Relaxed structures: Sc4N2Se3

One point defect at a time was put into Sc4N2Se3: Sc vacancy (3-fold site); Sc vacancy (11-fold site); Sc interstitial. The perfect cell has 27 atoms. Its lattice was held, and the atoms relaxed.

Sc4N2Se3 (C2/m), relaxed in r2SCAN:
{"group": "C2/m", "cell": {"a": 12.525, "b": 3.686, "c": 9.542, "beta": 128.82}, "sites": [["N", "4i", 0.1446, 0.5, 0.3666], ["Sc", "4i", 0.0549, 0.5, 0.8405], ["Sc", "4i", 0.2359, 0, 0.3587], ["Se", "2a", 0, 0, 0], ["Se", "4i", 0.1693, 0, 0.7719]]}

Sc4N2Se3 (C2/m), relaxed in r2SCAN+rVV10:
{"group": "C2/m", "cell": {"a": 12.478, "b": 3.677, "c": 9.514, "beta": 128.92}, "sites": [["N", "4i", 0.1444, 0.5, 0.366], ["Sc", "4i", 0.0558, 0.5, 0.8419], ["Sc", "4i", 0.2362, 0, 0.3586], ["Se", "2a", 0, 0, 0], ["Se", "4i", 0.1687, 0, 0.7707]]}

A neutral Sc vacancy (3-fold site) in Sc4N2Se3 (C2/m), 27-atom cell, spin-polarized, relaxed in r2SCAN:
26
Lattice="6.2625 -5.5296 0.0446 -6.2625 -5.5296 -0.0446 -0.2282 5.5296 -7.4363" pbc="T T T"
Se -0.116 -5.53 -7.286
Sc -1.919 -3.671 -6.431
Sc 4.344 -1.859 -6.387
Sc -1.917 0 -6.199
Se 2.556 0 -5.794
Se 2.557 -3.645 -5.69
Se -3.705 -1.884 -5.735
Sc 0.582 -1.769 -4.763
Sc 0.582 1.769 -4.763
N -0.874 -3.346 -4.74
N 5.389 -2.184 -4.695
N -0.609 0 -4.677
Sc -0.766 -7.397 -2.707
N -5.814 -3.7 -2.744
Sc -0.766 -3.662 -2.707
N 0.449 -1.829 -2.7
N 0.322 -5.53 -2.609
Sc -0.733 0 -2.605
Se -2.742 -1.845 -1.771
Se -2.732 -5.53 -1.678
Se 3.521 -3.685 -1.727
Sc -4.591 -3.695 -1.173
Sc 1.726 -5.53 -1.131
Sc 1.671 -1.835 -1.128
Se 0.027 -7.338 -0.033
Se 0.027 -3.721 -0.033

A neutral Sc vacancy (3-fold site) in Sc4N2Se3 (C2/m), 27-atom cell, spin-polarized, relaxed in PBEsol (doubtful):
26
Lattice="6.194 -5.4761 0.0192 -6.194 -5.4761 -0.0192 -0.196 5.4761 -7.3674" pbc="T T T"
Se -0.067 -5.476 -7.216
Sc -1.85 -3.627 -6.294
Sc 4.344 -1.849 -6.274
Sc -1.885 0 -6.162
Se 2.457 -3.641 -5.762
Se -3.737 -1.836 -5.781
Se 2.531 0 -5.738
N -0.802 -3.31 -4.686
N 5.392 -2.166 -4.666
Sc 0.571 -1.783 -4.718
Sc 0.571 1.783 -4.718
N -0.604 0 -4.636
Sc -0.741 -7.277 -2.728
N -5.732 -3.672 -2.683
Sc -0.741 -3.675 -2.728
N 0.462 -1.804 -2.664
N 0.336 -5.476 -2.579
Sc -0.703 0 -2.582
Se 3.532 -3.65 -1.694
Se -2.662 -1.826 -1.713
Se -2.672 -5.476 -1.599
Sc 1.706 -5.476 -1.151
Sc -4.52 -3.639 -1.118
Sc 1.674 -1.837 -1.098
Se 0.006 -7.263 -0.032
Se 0.006 -3.689 -0.032

A neutral Sc vacancy (3-fold site) in Sc4N2Se3 (C2/m), 27-atom cell, spin-polarized, relaxed in r2SCAN+rVV10:
26
Lattice="6.2388 -5.5148 0.037 -6.2388 -5.5148 -0.037 -0.2185 5.5148 -7.4042" pbc="T T T"
Se -0.105 -5.515 -7.236
Sc -1.909 -3.659 -6.412
Sc 4.329 -1.856 -6.375
Sc -1.906 0 -6.176
Se 2.555 0 -5.764
Se 2.545 -3.641 -5.66
Se -3.694 -1.874 -5.697
N -0.859 -3.34 -4.726
N 5.38 -2.175 -4.689
Sc 0.593 -1.765 -4.742
N -0.6 0 -4.656
Sc 0.593 1.765 -4.742
Sc -0.763 -7.373 -2.698
N -5.788 -3.69 -2.719
Sc -0.763 -3.657 -2.698
N 0.45 -1.825 -2.682
N 0.33 -5.515 -2.613
Sc -0.729 0 -2.588
Se -2.729 -1.841 -1.771
Se -2.72 -5.515 -1.675
Se 3.51 -3.673 -1.734
Sc 1.722 -5.515 -1.133
Sc -4.569 -3.684 -1.147
Sc 1.67 -1.831 -1.11
Se 0.024 -7.314 -0.034
Se 0.024 -3.716 -0.034

A neutral Sc vacancy (11-fold site) in Sc4N2Se3 (C2/m), 27-atom cell, spin-polarized, relaxed in r2SCAN:
26
Lattice="6.2625 -5.5296 0.0446 -6.2625 -5.5296 -0.0446 -0.2282 5.5296 -7.4363" pbc="T T T"
Se -0.212 -1.81 -7.406
Se 6.007 0 -7.374
Se -0.212 1.81 -7.406
Sc -1.886 -3.601 -6.272
Sc 4.376 -1.929 -6.227
Se -3.773 -1.776 -5.852
Se 2.489 -3.753 -5.807
Se 2.55 0 -5.797
Sc 0.53 -5.53 -4.763
Sc 0.578 -1.893 -4.75
Sc 0.578 1.893 -4.75
N -0.658 -3.681 -4.698
N 5.604 -1.849 -4.653
N -0.393 0 -4.615
N 0.402 -5.53 -2.714
N -5.865 -3.672 -2.736
N 0.397 -1.857 -2.691
Sc -0.793 -7.36 -2.639
Sc -0.793 -3.699 -2.639
Sc -0.788 0 -2.618
Se -2.869 -5.53 -2.023
Se -2.748 -1.839 -1.69
Se 3.515 -3.69 -1.645
Sc -4.601 -3.689 -1.178
Sc 1.624 -5.53 -1.134
Sc 1.661 -1.841 -1.134

A neutral Sc vacancy (11-fold site) in Sc4N2Se3 (C2/m), 27-atom cell, spin-polarized, relaxed in PBEsol:
26
Lattice="6.194 -5.4761 0.0192 -6.194 -5.4761 -0.0192 -0.196 5.4761 -7.3674" pbc="T T T"
Se -0.196 -1.765 -7.329
Se 5.958 0 -7.338
Se -0.196 1.765 -7.329
Sc -1.849 -3.557 -6.228
Sc 4.345 -1.919 -6.208
Se 2.487 -3.745 -5.776
Se -3.707 -1.731 -5.795
Se 2.535 0 -5.787
Sc 0.537 -5.476 -4.727
N -0.625 -3.645 -4.661
Sc 0.607 -1.855 -4.703
Sc 0.607 1.855 -4.703
N 5.569 -1.831 -4.642
N -0.314 0 -4.576
N 0.389 -5.476 -2.686
N -5.802 -3.617 -2.665
Sc -0.785 -7.288 -2.617
Sc -0.785 -3.664 -2.617
N 0.392 -1.859 -2.645
Sc -0.747 0 -2.628
Se -2.869 -5.476 -2.045
Se 3.503 -3.654 -1.608
Se -2.691 -1.822 -1.627
Sc 1.621 -5.476 -1.121
Sc -4.543 -3.646 -1.113
Sc 1.651 -1.83 -1.093

A neutral Sc vacancy (11-fold site) in Sc4N2Se3 (C2/m), 27-atom cell, spin-polarized, relaxed in r2SCAN+rVV10:
26
Lattice="6.2388 -5.5148 0.037 -6.2388 -5.5148 -0.037 -0.2185 5.5148 -7.4042" pbc="T T T"
Se -0.209 -1.798 -7.371
Se 5.989 0 -7.351
Se -0.209 1.798 -7.371
Sc -1.875 -3.591 -6.251
Sc 4.364 -1.924 -6.214
Se 2.498 -3.755 -5.776
Se -3.74 -1.76 -5.813
Se 2.547 0 -5.766
Sc 0.539 -5.515 -4.744
N -0.647 -3.672 -4.681
Sc 0.59 -1.89 -4.733
Sc 0.59 1.89 -4.733
N 5.592 -1.843 -4.644
N -0.392 0 -4.609
N 0.403 -5.515 -2.698
N -5.842 -3.665 -2.714
N 0.397 -1.85 -2.677
Sc -0.791 -7.34 -2.626
Sc -0.791 -3.69 -2.626
Sc -0.79 0 -2.612
Se -2.86 -5.515 -2.021
Se -2.737 -1.836 -1.687
Se 3.501 -3.679 -1.65
Sc -4.581 -3.68 -1.157
Sc 1.624 -5.515 -1.121
Sc 1.658 -1.835 -1.12

A neutral Sc interstitial in Sc4N2Se3 (C2/m), 27-atom cell, relaxed in r2SCAN:
{"group": "C2/m", "cell": {"a": 12.525, "b": 11.059, "c": 9.542, "beta": 128.82}, "sites": [["N", "4i", 0.1243, 0.5, 0.3788], ["N", "8j", 0.139, 0.1685, 0.3695], ["Sc", "2d", 0, 0.5, 0.5], ["Sc", "4i", 0.0672, 0.5, 0.8719], ["Sc", "4i", 0.211, 0, 0.342], ["Sc", "8j", 0.0596, 0.1655, 0.8437], ["Sc", "8j", 0.2244, 0.3353, 0.3568], ["Se", "2a", 0, 0, 0], ["Se", "4g", 0, 0.328, 0], ["Se", "4i", 0.1719, 0, 0.762], ["Se", "8j", 0.1717, 0.3371, 0.768]]}

A neutral Sc interstitial in Sc4N2Se3 (C2/m), 27-atom cell, relaxed in PBEsol:
{"group": "C2/m", "cell": {"a": 12.388, "b": 10.952, "c": 9.485, "beta": 129.05}, "sites": [["N", "4i", 0.1228, 0.5, 0.3789], ["N", "8j", 0.1383, 0.1686, 0.3683], ["Sc", "2d", 0, 0.5, 0.5], ["Sc", "4i", 0.0698, 0.5, 0.8751], ["Sc", "4i", 0.2095, 0, 0.3408], ["Sc", "8j", 0.0626, 0.1655, 0.8479], ["Sc", "8j", 0.2234, 0.3358, 0.3563], ["Se", "2a", 0, 0, 0], ["Se", "4g", 0, 0.3281, 0], ["Se", "4i", 0.1705, 0, 0.7591], ["Se", "8j", 0.1736, 0.3373, 0.7691]]}

A neutral Sc interstitial in Sc4N2Se3 (C2/m), 27-atom cell, relaxed in r2SCAN+rVV10:
{"group": "C2/m", "cell": {"a": 12.478, "b": 11.03, "c": 9.514, "beta": 128.92}, "sites": [["N", "4i", 0.1237, 0.5, 0.3784], ["N", "8j", 0.1384, 0.1686, 0.369], ["Sc", "2d", 0, 0.5, 0.5], ["Sc", "4i", 0.0684, 0.5, 0.8734], ["Sc", "4i", 0.2106, 0, 0.3419], ["Sc", "8j", 0.0609, 0.1656, 0.8454], ["Sc", "8j", 0.2245, 0.3352, 0.3564], ["Se", "2a", 0, 0, 0], ["Se", "4g", 0, 0.3281, 0], ["Se", "4i", 0.1707, 0, 0.7598], ["Se", "8j", 0.1724, 0.337, 0.7682]]}
